Relaxed point defects in YPd (Pm-3m)

Each is one defect in a periodic cell, named by the atoms that it adds and removes. Nearby atoms may have rearranged, and its site needn't be the most stable one. Unless it was free, the lattice is the bulk crystal's, which may come from another functional.

One Y vacancy (Pd27Y26), relaxed in r2SCAN:
53
Lattice="10.4941 0 0 0 10.4941 0 0 0 10.4941" pbc="T T T"
Y 3.262 0 0
Y 7.232 0 0
Y 0 3.262 0
Y 3.506 3.506 0
Y 6.988 3.506 0
Y 3.506 6.988 0
Y 6.988 6.988 0
Y 0 7.232 0
Pd 5.247 1.662 1.662
Pd 1.662 5.247 1.662
Pd 8.832 5.247 1.662
Pd 5.247 8.832 1.662
Pd 5.247 5.247 1.754
Pd 1.9 1.9 1.9
Pd 8.594 1.9 1.9
Pd 1.9 8.594 1.9
Pd 8.594 8.594 1.9
Y 0 0 3.262
Y 3.506 0 3.506
Y 6.988 0 3.506
Y 0 3.506 3.506
Y 3.513 3.513 3.513
Y 6.981 3.513 3.513
Y 0 6.988 3.506
Y 3.513 6.981 3.513
Y 6.981 6.981 3.513
Pd 1.662 1.662 5.247
Pd 8.832 1.662 5.247
Pd 5.247 1.754 5.247
Pd 1.754 5.247 5.247
Pd 5.247 5.247 5.247
Pd 8.74 5.247 5.247
Pd 5.247 8.74 5.247
Pd 1.662 8.832 5.247
Pd 8.832 8.832 5.247
Y 3.506 0 6.988
Y 6.988 0 6.988
Y 0 3.506 6.988
Y 3.513 3.513 6.981
Y 6.981 3.513 6.981
Y 0 6.988 6.988
Y 3.513 6.981 6.981
Y 6.981 6.981 6.981
Y 0 0 7.232
Pd 1.9 1.9 8.594
Pd 8.594 1.9 8.594
Pd 1.9 8.594 8.594
Pd 8.594 8.594 8.594
Pd 5.247 5.247 8.74
Pd 5.247 1.662 8.832
Pd 1.662 5.247 8.832
Pd 8.832 5.247 8.832
Pd 5.247 8.832 8.832
